Relaxed structures from a DFT study of Mo(PF3)4 adsorbed on Mo(110)

They can include metastable forms and reference structures, such as a clean host or a free molecule. Learned potentials proposed many of the starting structures, and made any amorphous part.

A slab (F12Mo101P4), relaxed in rev-vdW-DF2 with the first 50 atoms held:
117
Lattice="13.6343 0 0 -4.5448 12.8545 0 0 0 25" pbc="T T F"
Mo 0 0 6
Mo 2.727 0 6
Mo 5.454 0 6
Mo 8.181 0 6
Mo 10.907 0 6
Mo -0.909 2.571 6
Mo 1.818 2.571 6
Mo 4.545 2.571 6
Mo 7.272 2.571 6
Mo 9.998 2.571 6
Mo -1.818 5.142 6
Mo 0.909 5.142 6
Mo 3.636 5.142 6
Mo 6.363 5.142 6
Mo 9.089 5.142 6
Mo -2.727 7.713 6
Mo 0 7.713 6
Mo 2.727 7.713 6
Mo 5.454 7.713 6
Mo 8.181 7.713 6
Mo -3.636 10.284 6
Mo -0.909 10.284 6
Mo 1.818 10.284 6
Mo 4.545 10.284 6
Mo 7.272 10.284 6
Mo 0.909 1.286 8.226
Mo 3.636 1.286 8.226
Mo 6.363 1.286 8.226
Mo 9.089 1.286 8.226
Mo 11.816 1.286 8.226
Mo 0 3.856 8.226
Mo 2.727 3.856 8.226
Mo 5.454 3.856 8.226
Mo 8.181 3.856 8.226
Mo 10.907 3.856 8.226
Mo -0.909 6.427 8.226
Mo 1.818 6.427 8.226
Mo 4.545 6.427 8.226
Mo 7.272 6.427 8.226
Mo 9.999 6.427 8.226
Mo -1.818 8.998 8.226
Mo 0.909 8.998 8.226
Mo 3.636 8.998 8.226
Mo 6.363 8.998 8.226
Mo 9.089 8.998 8.226
Mo -2.727 11.569 8.226
Mo 0 11.569 8.226
Mo 2.727 11.569 8.226
Mo 5.454 11.569 8.226
Mo 8.181 11.569 8.226
Mo 12.713 2.566 10.45
Mo 2.739 7.717 10.45
Mo 0.004 -0.001 10.456
Mo 2.73 0.001 10.455
Mo 5.453 0.001 10.457
Mo 8.18 0.005 10.463
Mo 1.817 2.574 10.462
Mo 4.543 2.574 10.456
Mo 7.273 2.575 10.456
Mo 9.998 2.575 10.458
Mo -1.816 5.135 10.462
Mo 0.909 5.142 10.45
Mo 3.634 5.148 10.462
Mo 6.355 5.145 10.46
Mo 9.097 5.139 10.46
Mo -2.724 7.71 10.456
Mo 0.001 7.71 10.462
Mo 5.455 7.709 10.458
Mo 8.18 7.709 10.456
Mo -3.635 10.283 10.457
Mo -0.912 10.283 10.455
Mo 1.814 10.285 10.456
Mo 4.545 10.286 10.464
Mo 7.273 10.279 10.463
Mo 6.363 12.852 10.464
Mo 0.92 1.27 12.585
Mo 3.635 1.287 12.59
Mo 6.363 1.281 12.595
Mo 9.079 1.281 12.591
Mo 11.818 1.279 12.567
Mo 0.001 3.833 12.62
Mo 2.717 3.839 12.637
Mo 5.444 3.84 12.58
Mo 8.173 3.856 12.58
Mo 10.919 3.876 12.636
Mo -0.899 6.445 12.637
Mo 4.534 6.408 12.636
Mo 7.28 6.428 12.58
Mo 10.009 6.444 12.58
Mo 1.817 6.45 12.62
Mo -1.817 8.997 12.59
Mo 0.898 9.014 12.585
Mo 3.635 9.004 12.567
Mo 6.373 9.003 12.591
Mo 9.089 9.003 12.595
Mo -2.723 11.56 12.593
Mo -0.004 11.578 12.593
Mo 2.725 11.582 12.595
Mo 5.454 11.569 12.598
Mo 8.182 11.556 12.595
Mo 0.909 5.142 14.861
F 11.128 4.052 15.054
F 4.325 6.232 15.054
P -0.939 3.844 15.528
P 2.758 6.439 15.528
F 12.645 2.249 15.552
F 2.809 8.035 15.551
F 1.785 1.967 15.889
F 0.034 8.317 15.888
F 3.643 3.443 16.07
P 2.054 3.519 16.106
F -1.824 6.842 16.07
P -0.235 6.765 16.106
F -1.335 3.987 17.067
F 3.154 6.297 17.066
F 1.912 3.499 17.683
F -0.093 6.785 17.683

A slab (F12Mo101P4), relaxed in rev-vdW-DF2 with the first 50 atoms held:
117
Lattice="13.6343 0 0 -4.5448 12.8545 0 0 0 25" pbc="T T F"
Mo 0 0 6
Mo 2.727 0 6
Mo 5.454 0 6
Mo 8.181 0 6
Mo 10.907 0 6
Mo -0.909 2.571 6
Mo 1.818 2.571 6
Mo 4.545 2.571 6
Mo 7.272 2.571 6
Mo 9.998 2.571 6
Mo -1.818 5.142 6
Mo 0.909 5.142 6
Mo 3.636 5.142 6
Mo 6.363 5.142 6
Mo 9.089 5.142 6
Mo -2.727 7.713 6
Mo 0 7.713 6
Mo 2.727 7.713 6
Mo 5.454 7.713 6
Mo 8.181 7.713 6
Mo -3.636 10.284 6
Mo -0.909 10.284 6
Mo 1.818 10.284 6
Mo 4.545 10.284 6
Mo 7.272 10.284 6
Mo 0.909 1.286 8.226
Mo 3.636 1.286 8.226
Mo 6.363 1.286 8.226
Mo 9.089 1.286 8.226
Mo 11.816 1.286 8.226
Mo 0 3.856 8.226
Mo 2.727 3.856 8.226
Mo 5.454 3.856 8.226
Mo 8.181 3.856 8.226
Mo 10.907 3.856 8.226
Mo -0.909 6.427 8.226
Mo 1.818 6.427 8.226
Mo 4.545 6.427 8.226
Mo 7.272 6.427 8.226
Mo 9.999 6.427 8.226
Mo -1.818 8.998 8.226
Mo 0.909 8.998 8.226
Mo 3.636 8.998 8.226
Mo 6.363 8.998 8.226
Mo 9.089 8.998 8.226
Mo -2.727 11.569 8.226
Mo 0 11.569 8.226
Mo 2.727 11.569 8.226
Mo 5.454 11.569 8.226
Mo 8.181 11.569 8.226
Mo 7.272 2.571 10.45
Mo 9.102 5.147 10.45
Mo 0.897 12.85 10.45
Mo 0.001 0.004 10.456
Mo 2.726 0.004 10.458
Mo 8.179 0.003 10.462
Mo 10.905 0.003 10.456
Mo 1.825 2.568 10.46
Mo 4.547 2.565 10.462
Mo 9.996 2.577 10.462
Mo 12.718 2.574 10.46
Mo -1.817 5.138 10.458
Mo 0.908 5.138 10.456
Mo 3.638 5.139 10.456
Mo 6.364 5.139 10.462
Mo -2.727 7.716 10.464
Mo 0.001 7.708 10.463
Mo 2.728 7.712 10.457
Mo 5.45 7.712 10.455
Mo 8.176 7.714 10.456
Mo -3.637 10.289 10.463
Mo -0.909 10.281 10.464
Mo 1.822 10.282 10.456
Mo 4.548 10.284 10.455
Mo 7.271 10.284 10.457
Mo 0.901 1.285 12.58
Mo 3.647 1.305 12.636
Mo 6.364 1.263 12.62
Mo 9.08 1.268 12.637
Mo 11.806 1.269 12.58
Mo 10.896 3.837 12.636
Mo 0.008 3.857 12.58
Mo 2.737 3.873 12.58
Mo 5.464 3.874 12.637
Mo 8.179 3.879 12.62
Mo -0.898 6.432 12.591
Mo 1.817 6.432 12.595
Mo 4.545 6.426 12.591
Mo 7.261 6.443 12.585
Mo 9.997 6.433 12.567
Mo -1.818 8.998 12.598
Mo 0.91 8.985 12.594
Mo 3.639 8.989 12.594
Mo 6.359 9.008 12.594
Mo 9.088 9.011 12.594
Mo -2.737 11.564 12.591
Mo 0.001 11.563 12.567
Mo 2.738 11.553 12.585
Mo 5.453 11.57 12.59
Mo 8.181 11.565 12.595
Mo 7.272 2.57 14.861
F 3.857 1.478 15.054
F 10.687 3.662 15.054
P 5.424 1.269 15.525
P 9.119 3.872 15.525
F 9.17 5.467 15.545
F 0.829 12.528 15.544
F 6.396 5.741 15.9
F 3.605 12.253 15.895
F 10.007 0.875 16.072
P 8.418 0.951 16.11
P 6.125 4.188 16.111
F 4.537 4.266 16.072
F 5.031 1.407 17.065
F 9.513 3.733 17.065
F 8.278 0.934 17.686
F 6.264 4.202 17.688

A slab (F12Mo101P4), relaxed in rev-vdW-DF2 with the first 50 atoms held:
117
Lattice="13.6343 0 0 -4.5448 12.8545 0 0 0 25" pbc="T T F"
Mo 0 0 6
Mo 2.727 0 6
Mo 5.454 0 6
Mo 8.181 0 6
Mo 10.907 0 6
Mo -0.909 2.571 6
Mo 1.818 2.571 6
Mo 4.545 2.571 6
Mo 7.272 2.571 6
Mo 9.998 2.571 6
Mo -1.818 5.142 6
Mo 0.909 5.142 6
Mo 3.636 5.142 6
Mo 6.363 5.142 6
Mo 9.089 5.142 6
Mo -2.727 7.713 6
Mo 0 7.713 6
Mo 2.727 7.713 6
Mo 5.454 7.713 6
Mo 8.181 7.713 6
Mo -3.636 10.284 6
Mo -0.909 10.284 6
Mo 1.818 10.284 6
Mo 4.545 10.284 6
Mo 7.272 10.284 6
Mo 0.909 1.286 8.226
Mo 3.636 1.286 8.226
Mo 6.363 1.286 8.226
Mo 9.089 1.286 8.226
Mo 11.816 1.286 8.226
Mo 0 3.856 8.226
Mo 2.727 3.856 8.226
Mo 5.454 3.856 8.226
Mo 8.181 3.856 8.226
Mo 10.907 3.856 8.226
Mo -0.909 6.427 8.226
Mo 1.818 6.427 8.226
Mo 4.545 6.427 8.226
Mo 7.272 6.427 8.226
Mo 9.999 6.427 8.226
Mo -1.818 8.998 8.226
Mo 0.909 8.998 8.226
Mo 3.636 8.998 8.226
Mo 6.363 8.998 8.226
Mo 9.089 8.998 8.226
Mo -2.727 11.569 8.226
Mo 0 11.569 8.226
Mo 2.727 11.569 8.226
Mo 5.454 11.569 8.226
Mo 8.181 11.569 8.226
Mo 9.089 5.129 10.449
Mo -0.908 10.296 10.449
Mo 2.723 0 10.458
Mo 5.456 0.001 10.464
Mo 8.186 0.001 10.463
Mo 10.91 0.002 10.456
Mo 1.815 2.569 10.456
Mo 4.54 2.57 10.463
Mo 7.269 2.57 10.464
Mo 10.002 2.571 10.458
Mo 12.72 2.577 10.46
Mo 0.905 5.143 10.456
Mo 3.635 5.142 10.457
Mo 6.36 5.145 10.456
Mo 11.81 5.142 10.462
Mo -2.727 7.713 10.451
Mo -0.003 7.713 10.461
Mo 2.728 7.709 10.455
Mo 5.453 7.716 10.455
Mo 8.184 7.713 10.461
Mo -3.629 10.284 10.462
Mo 1.82 10.28 10.456
Mo 4.545 10.283 10.457
Mo 7.275 10.283 10.456
Mo -4.54 12.849 10.46
Mo 0.907 1.293 12.58
Mo 3.637 1.297 12.591
Mo 6.363 1.286 12.598
Mo 9.088 1.274 12.591
Mo 11.819 1.278 12.58
Mo 0.012 3.871 12.58
Mo 2.732 3.857 12.595
Mo 5.441 3.853 12.595
Mo 8.174 3.856 12.566
Mo 10.921 3.873 12.635
Mo -0.896 6.441 12.637
Mo 1.817 6.427 12.59
Mo 4.535 6.427 12.593
Mo 7.254 6.431 12.585
Mo 9.976 6.421 12.619
Mo -1.796 9.004 12.619
Mo 0.926 8.994 12.585
Mo 3.645 8.998 12.593
Mo 6.364 8.998 12.59
Mo 9.076 8.984 12.637
Mo -2.741 11.552 12.635
Mo 0.006 11.57 12.566
Mo 2.74 11.572 12.595
Mo 5.449 11.568 12.595
Mo 8.168 11.554 12.58
Mo -2.727 7.713 14.862
F 11.018 4.128 15.055
F -2.837 11.298 15.055
P 10.307 5.538 15.536
P -2.127 9.888 15.535
F 8.819 4.964 15.566
F -0.638 10.462 15.566
F 7.615 7.476 15.871
F 0.566 7.949 15.871
F -0.206 5.706 16.067
P -0.807 7.179 16.098
P 8.987 8.247 16.098
F 8.387 9.72 16.067
F 10.584 5.21 17.072
F -2.403 10.216 17.071
F -0.827 7.326 17.675
F 9.007 8.099 17.675

A slab (F12Mo101P4), relaxed in rev-vdW-DF2 with the first 50 atoms held:
117
Lattice="13.6343 0 0 -4.5448 12.8545 0 0 0 25" pbc="T T F"
Mo 0 0 6
Mo 2.727 0 6
Mo 5.454 0 6
Mo 8.181 0 6
Mo 10.907 0 6
Mo -0.909 2.571 6
Mo 1.818 2.571 6
Mo 4.545 2.571 6
Mo 7.272 2.571 6
Mo 9.998 2.571 6
Mo -1.818 5.142 6
Mo 0.909 5.142 6
Mo 3.636 5.142 6
Mo 6.363 5.142 6
Mo 9.089 5.142 6
Mo -2.727 7.713 6
Mo 0 7.713 6
Mo 2.727 7.713 6
Mo 5.454 7.713 6
Mo 8.181 7.713 6
Mo -3.636 10.284 6
Mo -0.909 10.284 6
Mo 1.818 10.284 6
Mo 4.545 10.284 6
Mo 7.272 10.284 6
Mo 0.909 1.286 8.226
Mo 3.636 1.286 8.226
Mo 6.363 1.286 8.226
Mo 9.089 1.286 8.226
Mo 11.816 1.286 8.226
Mo 0 3.856 8.226
Mo 2.727 3.856 8.226
Mo 5.454 3.856 8.226
Mo 8.181 3.856 8.226
Mo 10.907 3.856 8.226
Mo -0.909 6.427 8.226
Mo 1.818 6.427 8.226
Mo 4.545 6.427 8.226
Mo 7.272 6.427 8.226
Mo 9.999 6.427 8.226
Mo -1.818 8.998 8.226
Mo 0.909 8.998 8.226
Mo 3.636 8.998 8.226
Mo 6.363 8.998 8.226
Mo 9.089 8.998 8.226
Mo -2.727 11.569 8.226
Mo 0 11.569 8.226
Mo 2.727 11.569 8.226
Mo 5.454 11.569 8.226
Mo 8.181 11.569 8.226
Mo 1.831 2.575 10.442
Mo 7.259 10.28 10.443
Mo 0 0 10.471
Mo 2.725 0.005 10.468
Mo 5.446 0.002 10.462
Mo -0.903 2.567 10.463
Mo 4.547 2.569 10.457
Mo 7.272 2.567 10.456
Mo 10.004 2.567 10.459
Mo 0.904 5.144 10.456
Mo 3.637 5.146 10.46
Mo 6.364 5.137 10.462
Mo 9.091 5.142 10.456
Mo 11.813 5.14 10.455
Mo -2.724 7.715 10.456
Mo -0.001 7.713 10.456
Mo 2.726 7.717 10.462
Mo 5.452 7.709 10.46
Mo 8.185 7.711 10.456
Mo -0.915 10.288 10.459
Mo 1.818 10.287 10.456
Mo 4.543 10.285 10.457
Mo 9.992 10.288 10.464
Mo 6.365 12.849 10.468
Mo 3.643 12.853 10.462
Mo 0.921 1.329 12.622
Mo 3.641 1.282 12.627
Mo 6.374 1.289 12.582
Mo 9.094 1.3 12.584
Mo 11.832 1.293 12.646
Mo 0 3.872 12.584
Mo 2.727 3.873 12.561
Mo 5.466 3.868 12.591
Mo 8.181 3.862 12.592
Mo 10.912 3.857 12.585
Mo -0.91 6.435 12.592
Mo 1.818 6.44 12.598
Mo 4.545 6.427 12.598
Mo 7.272 6.415 12.598
Mo 10 6.42 12.592
Mo -1.823 8.998 12.585
Mo 0.908 8.992 12.592
Mo 3.623 8.987 12.592
Mo 6.362 8.982 12.561
Mo 9.089 8.983 12.585
Mo 8.169 11.526 12.623
Mo -2.743 11.562 12.646
Mo -0.005 11.555 12.584
Mo 2.715 11.566 12.582
Mo 5.449 11.572 12.627
Mo -0.001 0.003 14.843
F 3.342 1.252 15.047
F 5.747 11.608 15.05
F 10.384 1.101 15.544
F -1.298 11.76 15.546
P 2.234 0.139 15.552
P 6.854 12.723 15.552
F 12.365 3.093 15.821
F -3.282 9.769 15.829
P -0.116 2.022 16.043
F 1.101 3.046 16.012
F 7.984 9.825 16.038
P 9.204 10.844 16.053
F 2.485 0.505 17.08
F 6.603 12.361 17.082
F -0.249 1.957 17.62
F 9.351 10.919 17.629

A slab (F12Mo101P4), relaxed in rev-vdW-DF2 with the first 50 atoms held:
117
Lattice="13.6343 0 0 -4.5448 12.8545 0 0 0 25" pbc="T T F"
Mo 0 0 6
Mo 2.727 0 6
Mo 5.454 0 6
Mo 8.181 0 6
Mo 10.907 0 6
Mo -0.909 2.571 6
Mo 1.818 2.571 6
Mo 4.545 2.571 6
Mo 7.272 2.571 6
Mo 9.998 2.571 6
Mo -1.818 5.142 6
Mo 0.909 5.142 6
Mo 3.636 5.142 6
Mo 6.363 5.142 6
Mo 9.089 5.142 6
Mo -2.727 7.713 6
Mo 0 7.713 6
Mo 2.727 7.713 6
Mo 5.454 7.713 6
Mo 8.181 7.713 6
Mo -3.636 10.284 6
Mo -0.909 10.284 6
Mo 1.818 10.284 6
Mo 4.545 10.284 6
Mo 7.272 10.284 6
Mo 0.909 1.286 8.226
Mo 3.636 1.286 8.226
Mo 6.363 1.286 8.226
Mo 9.089 1.286 8.226
Mo 11.816 1.286 8.226
Mo 0 3.856 8.226
Mo 2.727 3.856 8.226
Mo 5.454 3.856 8.226
Mo 8.181 3.856 8.226
Mo 10.907 3.856 8.226
Mo -0.909 6.427 8.226
Mo 1.818 6.427 8.226
Mo 4.545 6.427 8.226
Mo 7.272 6.427 8.226
Mo 9.999 6.427 8.226
Mo -1.818 8.998 8.226
Mo 0.909 8.998 8.226
Mo 3.636 8.998 8.226
Mo 6.363 8.998 8.226
Mo 9.089 8.998 8.226
Mo -2.727 11.569 8.226
Mo 0 11.569 8.226
Mo 2.727 11.569 8.226
Mo 5.454 11.569 8.226
Mo 8.181 11.569 8.226
Mo -0.908 2.572 10.449
Mo -2.724 7.726 10.436
Mo -0.905 10.303 10.446
Mo 2.725 0.005 10.458
Mo 5.461 0.004 10.467
Mo 8.188 -0.001 10.463
Mo 10.915 0 10.452
Mo 1.814 2.573 10.454
Mo 4.539 2.572 10.461
Mo 7.267 2.568 10.46
Mo 10 2.573 10.465
Mo 0.904 5.143 10.457
Mo 3.633 5.146 10.455
Mo 6.363 5.144 10.461
Mo 9.084 5.129 10.461
Mo 11.8 5.149 10.479
Mo -0.003 7.715 10.458
Mo 2.727 7.709 10.454
Mo 5.453 7.714 10.454
Mo 8.19 7.706 10.475
Mo -3.63 10.288 10.455
Mo 1.823 10.28 10.457
Mo 4.548 10.28 10.454
Mo 7.27 10.282 10.452
Mo -4.538 12.848 10.457
Mo 0.909 1.298 12.586
Mo 3.638 1.307 12.579
Mo 6.357 1.275 12.59
Mo 9.095 1.262 12.576
Mo 11.823 1.266 12.587
Mo 8.149 3.831 12.606
Mo 10.972 3.814 12.601
Mo 0.019 3.86 12.59
Mo 2.725 3.862 12.601
Mo 5.428 3.859 12.583
Mo -0.902 6.435 12.644
Mo 1.809 6.424 12.595
Mo 4.541 6.423 12.6
Mo 7.237 6.461 12.592
Mo -1.802 9.021 12.607
Mo 0.941 8.98 12.583
Mo 3.64 8.997 12.598
Mo 6.346 9.002 12.597
Mo 9.056 9.01 12.623
Mo -2.745 11.597 12.636
Mo 0.013 11.564 12.572
Mo 2.747 11.566 12.585
Mo 5.455 11.561 12.6
Mo 8.174 11.55 12.586
Mo 9.947 6.384 12.761
P 9.645 5.214 14.743
Mo -2.609 7.99 14.759
F 8.369 4.087 14.902
F -2.551 11.442 14.991
F 10.745 4.052 15.13
F -0.329 10.601 15.297
P -1.83 10.005 15.468
F 7.775 7.887 15.967
P 9.192 8.6 16.107
F 8.645 10.095 16.052
F 0.468 7.565 16.153
F 9.416 5.63 16.276
P -1.054 7.123 16.292
F -0.792 5.56 16.408
F -1.907 10.412 17.007
F 9.288 8.497 17.683
F -1.191 7.404 17.844
